Relaxed crystal structures

AcMnAsO (P4/nmm), relaxed in r2SCAN:
{"group": "P4/nmm", "origin": 2, "cell": {"a": 4.211, "c": 9.326}, "sites": [["Ac", "2c", 0.25, 0.25, 0.1377], ["Mn", "2b", 0.75, 0.25, 0.5], ["As", "2c", 0.25, 0.25, 0.6571], ["O", "2a", 0.75, 0.25, 0]]}

Th2MnAs2O2 (P-4m2), relaxed in r2SCAN:
{"group": "P-4m2", "cell": {"a": 3.945, "c": 8.842}, "sites": [["Th", "2g", 0, 0.5, 0.1533], ["Mn", "1d", 0, 0, 0.5], ["As", "2g", 0, 0.5, 0.6806], ["O", "1a", 0, 0, 0], ["O", "1b", 0.5, 0.5, 0]]}

ThMnSiO (P4/nmm), relaxed in r2SCAN:
{"group": "P4/nmm", "origin": 2, "cell": {"a": 4.001, "c": 8.628}, "sites": [["Th", "2c", 0.25, 0.25, 0.1536], ["Mn", "2b", 0.75, 0.25, 0.5], ["Si", "2c", 0.25, 0.25, 0.6711], ["O", "2a", 0.75, 0.25, 0]]}
